Relaxed structures from a DFT study of an ordered monolayer of the amine C10H6F17N (R-NH2 → RNH2*, R = 1H,1H,2H,2H-perfluorodecyl) on bare Mo(110)

They can include metastable forms, forms that only their symmetry keeps from distorting, and reference structures, such as a clean host or a free molecule. Many lattices were held, and may come from another functional. Learned potentials proposed many of the starting structures, and made any amorphous part.

A slab (10 C, 17 F, 6 H, 16 Mo and 1 N atoms), relaxed in rev-vdW-DF2 with the first 8 atoms held:
50
Lattice="-5.4456 0 0 -0.9076 -5.1342 0 0 0 42" pbc="T T F"
Mo -5.446 -3.851 1
Mo -2.723 -3.851 1
Mo -3.63 -1.284 1
Mo -0.908 -1.284 1
Mo -4.538 -2.567 3.223
Mo -1.815 -2.567 3.223
Mo -2.723 0 3.223
Mo 0 0 3.223
Mo -0.915 -1.281 5.45
Mo -5.442 -3.854 5.451
Mo -2.702 -3.858 5.463
Mo -3.652 -1.279 5.462
Mo -4.533 -2.558 7.581
Mo -1.816 -2.569 7.587
Mo -2.715 -0.004 7.575
Mo -0.002 0 7.733
N -0.922 -5.108 10.051
H -1.525 -4.294 10.232
H -4.488 -4.226 10.24
H -0.538 -0.812 10.336
H -3.644 -0.816 10.663
C -5.085 -4.991 10.771
C -5.256 -4.599 12.243
F -3.184 -3.409 12.18
H -5.849 -3.672 12.328
H -4.872 -0.247 12.816
C -3.913 -4.352 12.897
F -2.244 -0.375 12.899
F -4.586 -2.563 14.275
C -4.046 -3.823 14.361
F -1.845 -2.968 14.52
F -4.927 -4.64 15.016
C -2.736 -3.746 15.208
F -2.235 -5.01 15.327
F -3.397 -1.874 16.534
C -2.917 -3.146 16.652
F -0.697 -2.323 16.845
F -3.826 -3.919 17.316
C -1.605 -3.097 17.511
F -1.122 -4.366 17.631
F -2.278 -1.229 18.84
C -1.797 -2.502 18.954
F -5.026 -1.656 19.183
F -2.7 -3.273 19.625
C -0.495 -2.445 19.817
F -5.436 -3.706 19.956
F -1.167 -0.603 21.219
C -0.68 -1.862 21.258
F -4.911 -1.837 21.855
F -1.509 -2.632 21.993

A slab (10 C, 17 F, 6 H, 16 Mo and 1 N atoms), relaxed in rev-vdW-DF2 with the first 8 atoms held:
50
Lattice="5.4456 0 0 -1.8152 5.1342 0 0 0 42" pbc="T T F"
Mo 0.908 1.284 1
Mo 3.63 1.284 1
Mo 0 3.851 1
Mo 2.723 3.851 1
Mo 0 0 3.223
Mo 2.723 0 3.223
Mo -0.908 2.567 3.223
Mo 1.815 2.567 3.223
Mo 0.915 1.294 5.446
Mo 2.72 3.846 5.447
Mo 3.653 1.268 5.47
Mo -0.021 3.867 5.47
Mo -0.905 2.566 7.565
Mo 1.82 2.567 7.598
Mo 0.904 5.133 7.571
Mo 0.005 0.001 7.759
N 5.393 0.027 10.07
H 4.438 0.371 10.248
H 3.194 3.131 10.344
H 0.601 0.768 10.354
H -0.566 3.618 10.6
C 3.833 3.907 10.8
C 3.558 4.014 12.305
F 2.965 1.701 12.41
H 2.517 4.329 12.485
F -0.367 2.254 12.817
H -1.226 4.754 12.786
C 3.768 2.68 12.987
C 3.462 2.732 14.516
F 2.181 3.205 14.656
F 2.663 0.516 14.787
F 4.833 0.899 15.125
F -1.111 3.634 15.06
C 3.572 1.393 15.311
C 3.308 1.524 16.857
F 2.051 2.03 17.03
F 0.677 4.444 17.149
F 4.225 2.391 17.372
F 2.85 4.812 17.485
C 3.407 0.181 17.66
C 3.143 0.325 19.204
F 1.882 0.82 19.385
F 0.517 3.239 19.521
F 4.055 1.194 19.727
F 2.688 3.613 19.859
C 1.43 4.125 20.008
C 1.17 4.253 21.546
F -0.078 4.707 21.793
F 1.3 3.022 22.093
F 2.064 5.081 22.126

A slab (10 C, 17 F, 6 H, 16 Mo and 1 N atoms), relaxed in rev-vdW-DF2 with the first 8 atoms held:
50
Lattice="-5.4456 0 0 -0.9076 -5.1342 0 0 0 42" pbc="T T F"
Mo -5.446 -3.851 1
Mo -2.723 -3.851 1
Mo -3.63 -1.284 1
Mo -0.908 -1.284 1
Mo -4.538 -2.567 3.223
Mo -1.815 -2.567 3.223
Mo -2.723 0 3.223
Mo 0 0 3.223
Mo -5.442 -3.855 5.45
Mo -2.702 -3.858 5.462
Mo -3.65 -1.28 5.462
Mo -0.913 -1.282 5.451
Mo -3.625 -5.133 7.575
Mo -4.531 -2.557 7.587
Mo -1.814 -2.566 7.588
Mo -5.437 -0.003 7.734
N -0.94 -5.091 10.053
H -1.513 -4.252 10.224
H -4.475 -4.282 10.268
H -0.593 -0.77 10.338
H -3.705 -0.864 10.7
C -5.11 -5.019 10.793
F -3.189 -3.475 12.228
C -5.291 -4.61 12.26
H -5.856 -3.663 12.327
H -4.942 -0.236 12.83
C -3.952 -4.398 12.935
F -2.314 -0.441 12.948
F -4.628 -2.605 14.306
C -4.093 -3.867 14.398
F -1.89 -3.016 14.575
F -4.981 -4.682 15.046
C -2.788 -3.793 15.254
F -2.29 -5.058 15.376
F -3.465 -1.925 16.577
C -2.981 -3.195 16.698
F -0.769 -2.355 16.912
F -3.892 -3.972 17.353
C -1.676 -3.139 17.566
F -1.182 -4.405 17.685
F -2.37 -1.281 18.901
C -1.883 -2.553 19.012
F -5.116 -1.697 19.264
F -2.788 -3.331 19.672
C -0.589 -2.494 19.886
F -5.526 -3.753 20.024
C -0.788 -1.92 21.33
F -1.272 -0.659 21.294
F -5.025 -1.902 21.939
F -1.626 -2.693 22.051

A slab (10 C, 17 F, 6 H, 20 Mo and 1 N atoms), relaxed in rev-vdW-DF2 with the first 10 atoms held:
54
Lattice="-6.3532 2.5671 0 -0.9076 -5.1342 0 0 0 42" pbc="T T F"
Mo -2.723 -3.851 1
Mo -6.353 -1.284 1
Mo -3.63 -1.284 1
Mo -0.908 -1.284 1
Mo -4.538 1.284 1
Mo -4.538 -2.567 3.223
Mo -1.815 -2.567 3.223
Mo -5.446 0 3.223
Mo -2.723 0 3.223
Mo 0 0 3.223
Mo -3.63 -1.284 5.449
Mo -0.911 -1.284 5.443
Mo -2.741 -3.845 5.453
Mo -6.337 -1.289 5.457
Mo -4.535 1.287 5.453
Mo -1.811 -2.56 7.579
Mo -5.454 -0.002 7.577
Mo -2.73 -0.001 7.584
Mo -0.023 -0.009 7.566
Mo -4.521 -2.576 7.731
N -4.686 -2.635 10.042
H -5.688 -2.852 10.13
H -2.757 0.663 10.245
H -4.574 -1.674 10.388
H -1.967 -2.644 10.531
C -3.907 -3.59 10.873
C -2.619 -2.943 11.378
F -0.444 0.172 11.507
H -3.608 1.204 11.725
H -2.848 -2.041 11.971
F -6.112 -0.231 12.103
C -1.855 -3.909 12.258
C -0.667 -3.253 13.032
F -1.788 0.663 13.202
F -5.767 -2.687 13.366
F -1.165 -2.177 13.714
F -4.102 -0.664 13.867
C -6.271 -1.61 14.054
C -5.065 -0.929 14.804
F -7.166 -2.058 14.972
F -3.936 -2.947 15.374
F -5.477 0.246 15.361
C -4.429 -1.806 15.944
F -2.395 -0.529 15.865
C -3.272 -1.097 16.741
F -5.398 -2.137 16.842
F -1.715 -2.898 16.888
F -3.828 -0.115 17.511
C -2.459 -2.063 17.67
F -0.607 -0.564 17.974
F -3.32 -2.809 18.421
C -1.468 -1.356 18.652
F -0.761 -2.311 19.298
F -2.126 -0.614 19.566

A slab (10 C, 17 F, 6 H, 20 Mo and 1 N atoms), relaxed in rev-vdW-DF2 with the first 10 atoms held:
54
Lattice="-6.3532 2.5671 0 -0.9076 -5.1342 0 0 0 42" pbc="T T F"
Mo -2.723 -3.851 1
Mo -6.353 -1.284 1
Mo -3.63 -1.284 1
Mo -0.908 -1.284 1
Mo -4.538 1.284 1
Mo -4.538 -2.567 3.223
Mo -1.815 -2.567 3.223
Mo -5.446 0 3.223
Mo -2.723 0 3.223
Mo 0 0 3.223
Mo -6.351 -1.282 5.443
Mo -3.631 -1.283 5.449
Mo -2.725 -3.854 5.451
Mo -0.925 -1.277 5.457
Mo -4.52 1.278 5.454
Mo -7.242 -2.558 7.571
Mo -4.532 -2.568 7.582
Mo -1.81 -2.564 7.576
Mo -5.457 -0.006 7.576
Mo -2.736 0.007 7.732
N -2.634 0.087 10.044
H -4.583 -3.216 10.217
H -1.634 0.302 10.155
H -2.757 -0.874 10.387
H -5.365 0.091 10.504
C -3.43 1.045 10.855
C -4.719 0.394 11.354
F -6.006 2.402 11.471
H -3.741 -3.735 11.71
H -4.49 -0.506 11.951
F -1.232 -2.332 12.08
C -5.494 1.358 12.228
C -6.677 0.696 13.006
F -5.567 -3.201 13.169
F -1.584 0.123 13.343
F -6.172 -0.377 13.688
F -3.231 -1.939 13.861
C -1.075 -0.951 14.031
C -2.272 -1.638 14.79
F -0.18 -0.501 14.948
F -3.393 0.394 15.325
F -1.835 -2.793 15.37
F -5.012 -1.916 15.807
C -2.921 -0.747 15.912
C -4.099 -1.434 16.696
F -1.959 -0.419 16.82
F -5.479 0.497 16.964
F -3.584 -2.477 17.414
C -4.848 -0.476 17.685
F -6.875 -1.763 17.811
F -3.946 0.109 18.524
C -5.94 -1.157 18.575
F -6.541 -0.195 19.311
F -5.396 -2.067 19.411

A slab (10 C, 17 F, 6 H, 20 Mo and 1 N atoms), relaxed in rev-vdW-DF2 with the first 10 atoms held:
54
Lattice="-6.3532 2.5671 0 -0.9076 -5.1342 0 0 0 42" pbc="T T F"
Mo -2.723 -3.851 1
Mo -6.353 -1.284 1
Mo -3.63 -1.284 1
Mo -0.908 -1.284 1
Mo -4.538 1.284 1
Mo -4.538 -2.567 3.223
Mo -1.815 -2.567 3.223
Mo -5.446 0 3.223
Mo -2.723 0 3.223
Mo 0 0 3.223
Mo -6.354 -1.286 5.447
Mo -3.633 -1.286 5.444
Mo -2.707 -3.859 5.458
Mo -0.908 -1.282 5.451
Mo -4.554 1.289 5.456
Mo -4.531 -2.563 7.586
Mo -1.82 -2.57 7.578
Mo -5.447 -0.001 7.571
Mo -2.745 -0.007 7.572
Mo -7.252 -2.564 7.729
N -0.134 -0.089 10.036
H -1.033 -0.585 10.106
H -5.759 1.812 10.319
H -1.549 -3.211 10.376
H -5.37 -0.835 10.466
C -1.058 -4.035 10.929
C -6.019 -1.006 11.35
F -4.819 -3.068 11.533
H -1.666 -4.245 11.821
H -6.123 -0.054 11.896
F -3.176 -0.973 12.145
C -5.314 -1.993 12.264
C -4.124 -1.363 13.059
F -6.197 -2.527 13.185
F -3.034 -3.432 13.53
F -4.598 -0.247 13.697
F -1.252 -1.378 13.939
C -3.453 -2.279 14.141
C -2.216 -1.641 14.875
F -4.392 -2.59 15.074
F -1.085 -3.672 15.374
F -2.611 -0.47 15.449
F -5.818 1.131 15.932
C -1.578 -2.555 15.988
C -0.418 -1.876 16.804
F -2.549 -2.92 16.872
F -5.574 -1.344 17.218
F -0.932 -0.805 17.48
F -3.898 0.755 17.814
C -6.083 -0.249 17.854
C -4.899 0.399 18.648
F -0.66 -3.222 18.765
F -5.306 1.484 19.339
F -4.426 -0.521 19.52

A slab (10 C, 17 F, 6 H, 24 Mo and 1 N atoms), relaxed in rev-vdW-DF2 with the first 12 atoms held:
58
Lattice="-4.538 5.1342 0 -3.6304 -5.1342 0 0 0 42" pbc="T T F"
Mo -2.723 -3.851 1
Mo -6.353 -1.284 1
Mo -3.63 -1.284 1
Mo -0.908 -1.284 1
Mo -4.538 1.284 1
Mo -1.815 1.284 1
Mo -4.538 -2.567 3.223
Mo -1.815 -2.567 3.223
Mo -5.446 0 3.223
Mo -2.723 0 3.223
Mo 0 0 3.223
Mo -3.63 2.567 3.223
Mo -6.355 -1.283 5.452
Mo -3.632 -1.287 5.451
Mo -0.926 -1.272 5.462
Mo -7.258 1.285 5.451
Mo -4.521 1.274 5.456
Mo -1.813 1.284 5.457
Mo -3.624 -5.114 7.581
Mo -4.531 -2.567 7.604
Mo -1.825 -2.567 7.584
Mo -5.44 -0.014 7.574
Mo -3.62 2.577 7.579
Mo -2.733 0.006 7.756
N -2.627 0.124 10.075
H -1.675 0.507 10.157
H -5.34 -0.145 10.29
H -3.801 1.86 10.327
H -2.58 -0.836 10.439
C -3.551 0.948 10.902
C -4.816 0.157 11.221
F -6.314 2.019 11.354
F -7.633 -0.443 11.538
H -4.558 -0.765 11.771
H -3.054 1.255 11.837
C -5.781 0.958 12.068
C -6.965 0.093 12.613
F -4.123 -3.378 12.724
F -1.674 -0.652 13.146
F -5.129 1.508 13.158
F -6.415 -0.936 13.329
C -3.479 -4.3 13.512
C -0.94 -0.099 14.164
F -2.827 -3.643 14.513
F -2.479 1.699 14.501
F -3.811 -0.743 14.68
F -4.863 4.04 14.856
C -1.916 0.641 15.154
C -3.071 -0.263 15.725
F -4.658 1.499 16.049
F -1.182 1.105 16.206
F -5.945 -0.967 16.323
F -2.511 -1.315 16.39
C -4.049 0.472 16.707
C -5.184 -0.429 17.303
F -3.341 0.976 17.759
F -4.673 -1.423 18.058
F -5.972 0.347 18.082

A slab (10 C, 17 F, 6 H, 24 Mo and 1 N atoms), relaxed in rev-vdW-DF2 with the first 12 atoms held:
58
Lattice="0 7.7012 0 -5.4456 0 0 0 0 42" pbc="T T F"
Mo -4.538 1.284 1
Mo -1.815 1.284 1
Mo -2.723 3.851 1
Mo 0 3.851 1
Mo -3.63 6.418 1
Mo -0.908 6.418 1
Mo -2.723 0 3.223
Mo 0 0 3.223
Mo -3.63 2.567 3.223
Mo -0.908 2.567 3.223
Mo -4.538 5.134 3.223
Mo -1.815 5.134 3.223
Mo -5.441 3.852 5.449
Mo -4.554 1.292 5.469
Mo -1.818 1.284 5.453
Mo -2.706 3.843 5.463
Mo -3.63 6.417 5.455
Mo -0.907 6.418 5.461
Mo -3.631 2.562 7.57
Mo -4.528 5.143 7.605
Mo -1.8 5.138 7.581
Mo -2.732 7.688 7.606
Mo -0.013 7.689 7.583
Mo -0.917 2.576 7.737
N -0.894 2.451 10.055
H -0.731 1.441 10.162
H -2.971 2.611 10.33
H -1.896 4.944 10.315
H -0.04 2.924 10.378
C -2.052 2.845 10.902
C -1.984 4.332 11.237
F -4.323 4.85 11.156
F -2.604 7.07 11.679
H -2.063 2.251 11.828
H -1.102 4.541 11.863
C -3.209 4.792 11.988
F -5.132 7.29 12.38
C -3.033 6.196 12.644
F -3.526 3.897 12.993
C -4.29 6.809 13.346
F -2.05 6.069 13.59
F -0.158 1.832 13.707
F -3.015 1.085 13.772
F -4.927 5.827 14.043
C -3.938 0.262 14.36
C -5.162 1.138 14.801
F -0.7 0.299 15.232
F -1.143 3.688 15.28
F -3.85 2.989 15.526
F -3.392 7.394 15.47
C -4.853 2.168 15.948
C -0.619 3.062 16.375
F -1.57 2.26 16.936
F -4.866 5.087 16.905
F -4.443 1.485 17.056
C -0.283 4.182 17.418
F -1.435 4.817 17.733
F -5.198 3.658 18.543

A slab (10 C, 17 F, 6 H, 24 Mo and 1 N atoms), relaxed in rev-vdW-DF2 with the first 12 atoms held:
58
Lattice="5.4456 0 0 -2.7228 7.7012 0 0 0 42" pbc="T T F"
Mo 0.908 1.284 1
Mo 3.63 1.284 1
Mo 0 3.851 1
Mo 2.723 3.851 1
Mo -0.908 6.418 1
Mo 1.815 6.418 1
Mo 0 0 3.223
Mo 2.723 0 3.223
Mo -0.908 2.567 3.223
Mo 1.815 2.567 3.223
Mo -1.815 5.134 3.223
Mo 0.908 5.134 3.223
Mo 0.93 1.272 5.462
Mo 3.632 1.287 5.452
Mo -0.004 3.841 5.457
Mo 2.725 3.857 5.454
Mo -0.911 6.413 5.455
Mo 1.79 6.427 5.465
Mo -0.895 2.57 7.594
Mo 1.83 2.564 7.582
Mo 0.898 5.121 7.575
Mo 3.612 5.125 7.592
Mo -2.717 7.699 7.568
Mo 2.708 0.008 7.75
H -0.339 6.515 10.124
N 0.005 7.482 10.053
H 2.774 2.523 10.267
H 0.992 7.449 10.343
H 0.955 0.796 10.526
C 1.946 0.633 10.985
C 2.641 1.971 11.22
F 3.09 4.753 11.522
F 0.63 3.207 11.589
H 3.643 1.821 11.659
H 1.812 0.11 11.944
C 1.833 2.828 12.167
F 1.039 5.952 12.474
C 2.569 4.122 12.624
F 1.519 2.118 13.314
F 3.609 3.739 13.428
C 1.678 5.16 13.4
F -1.844 6.522 13.703
F 4.478 0.601 13.837
F 0.742 4.508 14.134
C 2.484 6.095 14.362
C 1.673 7.359 14.827
F 0.369 7.009 14.991
F 2.856 5.375 15.459
F -0.221 2.573 15.632
F 3.131 1.9 15.941
F 0.81 0.263 16.206
C 4.893 0.285 16.176
C 4.42 1.766 16.375
F 1.694 7.223 17.204
C 4.476 2.276 17.851
F -1.149 3.616 17.851
F 0.234 1.995 18.402
F 3.505 1.71 18.596
